Relaxed structures: Al0.4375Ga0.5625N/Al0.375Ga0.625N on GaN(0001)

Each layer is strained to the substrate's lattice, and an alloy is one quasirandom cell.

A superlattice of the two layers (Al20Ga28N48), relaxed in r2SCAN:
96
Lattice="6.364 0 0 -3.182 5.5114 0 0 0 30.4612" pbc="T T T"
N -0.041 3.649 0.632
N 1.55 0.896 0.686
N 4.809 0.939 0.676
N 3.217 3.695 0.673
Al 0.003 1.844 1.264
Ga 3.176 1.836 1.266
Al -1.586 4.59 1.264
Ga 1.582 4.585 1.258
N 0.036 1.859 3.165
N 3.147 1.857 3.212
N -1.59 4.593 3.175
N 1.59 4.552 3.214
Al 1.59 0.915 3.767
Ga 4.775 0.922 3.784
Al -0.006 3.673 3.763
Al 3.188 3.675 3.772
N 1.626 0.936 5.668
N 4.738 0.937 5.737
N 3.184 3.634 5.668
N -0.003 3.676 5.652
Ga 0.008 1.84 6.299
Al 3.173 1.843 6.301
Ga -1.594 4.593 6.297
Ga 1.593 4.583 6.309
N 0.004 1.841 8.245
N 3.175 1.88 8.212
N -1.627 4.575 8.255
N 1.622 4.569 8.272
Ga 1.595 0.918 8.866
Ga 4.766 0.924 8.853
Ga -0.007 3.677 8.874
Al 3.185 3.67 8.856
N 1.559 0.897 10.829
N 4.806 0.941 10.814
N -0.037 3.656 10.835
N 3.222 3.693 10.756
Al 0.006 1.84 11.405
Ga 3.18 1.844 11.409
Al -1.594 4.592 11.408
Ga 1.598 4.588 11.4
N 0.039 1.858 13.297
N -1.592 4.593 13.318
N 3.148 1.859 13.363
N 1.594 4.553 13.355
Al 1.583 0.916 13.911
Ga 4.785 0.923 13.925
Al -0.005 3.668 13.902
Al 3.19 3.68 13.916
N 1.55 0.935 15.814
N -0.004 3.63 15.8
N 3.186 3.679 15.802
N 4.812 0.938 15.876
Al 0.006 1.845 16.449
Ga 3.176 1.84 16.437
Ga -1.585 4.59 16.445
Ga 1.585 4.582 16.444
N 3.182 1.84 18.387
N 0.003 1.884 18.356
N -1.554 4.57 18.409
N 1.555 4.569 18.402
Ga 1.586 0.922 18.996
Ga 4.78 0.919 18.996
Al 0.004 3.67 19.009
Ga 3.18 3.677 19.015
N 1.593 0.921 20.945
N 0.037 3.692 20.918
N 4.774 0.879 20.959
N 3.149 3.692 20.974
Ga -0.001 1.84 21.563
Ga 3.186 1.835 21.58
Ga -1.585 4.591 21.563
Al 1.588 4.593 21.561
N 0.001 1.798 23.516
N -1.621 4.614 23.523
N 1.624 4.615 23.466
N 3.183 1.834 23.55
Al 1.589 0.92 24.101
Al 4.777 0.913 24.093
Ga 0.007 3.675 24.095
Al 3.177 3.678 24.08
N 1.552 0.939 25.997
N 4.811 0.934 25.995
N 0.003 3.636 26.041
N 3.178 3.68 25.974
Al 0 1.835 26.622
Ga 3.181 1.837 26.609
Ga -1.593 4.596 26.624
Ga 1.592 4.595 26.637
N 0 1.878 28.527
N 3.18 1.835 28.565
N -1.556 4.575 28.58
N 1.554 4.573 28.597
Ga 1.579 0.919 29.183
Ga 4.782 0.924 29.181
Al -0.006 3.665 29.18
Ga 3.186 3.677 29.185

A superlattice of the two layers (Al19Ga29N48), relaxed in r2SCAN:
96
Lattice="6.364 0 0 -3.182 5.5114 0 0 0 30.4612" pbc="T T T"
N 1.587 4.549 0.623
N 0.034 1.856 0.685
N 3.145 1.854 0.677
N -1.591 4.592 0.696
Al 0.003 3.678 1.241
Al 3.175 3.673 1.24
Al 1.594 0.917 1.256
Ga 4.767 0.909 1.251
N 3.178 3.634 3.138
N 0.003 3.679 3.128
N 1.628 0.936 3.151
N 4.735 0.933 3.205
Ga 0.006 1.84 3.767
Al 3.174 1.844 3.777
Ga -1.595 4.59 3.766
Ga 1.594 4.583 3.789
N 0.003 1.841 5.714
N 3.176 1.88 5.684
N -1.626 4.573 5.724
N 1.622 4.569 5.748
Ga 1.594 0.918 6.333
Ga 4.767 0.925 6.325
Ga -0.007 3.675 6.347
Al 3.186 3.67 6.326
N 3.223 3.694 8.221
N 1.558 0.897 8.296
N 4.807 0.941 8.282
N -0.037 3.655 8.308
Al 0.006 1.838 8.876
Ga 3.18 1.846 8.872
Al -1.596 4.592 8.876
Ga 1.601 4.588 8.867
N 0.039 1.854 10.771
N 3.148 1.861 10.82
N -1.596 4.594 10.784
N 1.599 4.553 10.821
Al 1.589 0.916 11.376
Ga 4.78 0.923 11.389
Al -0.004 3.672 11.358
Al 3.19 3.677 11.389
N -0.003 3.673 13.244
N 1.623 0.935 13.277
N 4.743 0.938 13.338
N 3.187 3.637 13.283
Ga 0.006 1.845 13.915
Al 3.177 1.841 13.896
Ga -1.586 4.59 13.907
Ga 1.588 4.582 13.906
N 3.181 1.84 15.791
N 0.001 1.882 15.873
N -1.554 4.569 15.869
N 1.554 4.568 15.862
Ga 1.598 0.921 16.453
Ga 4.766 0.918 16.456
Al 0.003 3.676 16.478
Ga 3.179 3.669 16.464
N 1.597 0.921 18.4
N 4.768 0.88 18.417
N 0.036 3.696 18.381
N 3.147 3.69 18.425
Ga -0.001 1.839 19.012
Ga 3.185 1.836 19.04
Ga -1.587 4.592 19.019
Al 1.588 4.593 19.016
N 1.624 4.615 20.918
N 0.001 1.797 20.966
N 3.182 1.835 21.005
N -1.622 4.615 20.976
Al 4.777 0.914 21.541
Ga 0.006 3.674 21.545
Al 3.177 3.679 21.531
Al 1.588 0.92 21.555
N 4.812 0.935 23.44
N 3.178 3.68 23.421
N 1.552 0.939 23.451
N 0.002 3.635 23.491
Al -0.002 1.834 24.074
Ga 3.185 1.838 24.055
Ga -1.594 4.593 24.075
Ga 1.593 4.597 24.079
N 3.185 1.839 26.009
N -0.004 1.878 25.979
N -1.558 4.571 26.033
N 1.557 4.575 26.031
Ga 1.583 0.921 26.616
Ga 4.779 0.92 26.633
Al 0.001 3.67 26.622
Ga 3.18 3.678 26.637
N 0.034 3.693 28.53
N 1.587 0.918 28.563
N 4.775 0.879 28.596
N 3.148 3.696 28.592
Ga 0.001 1.845 29.189
Ga 3.179 1.838 29.187
Ga -1.585 4.589 29.188
Al 1.584 4.586 29.18
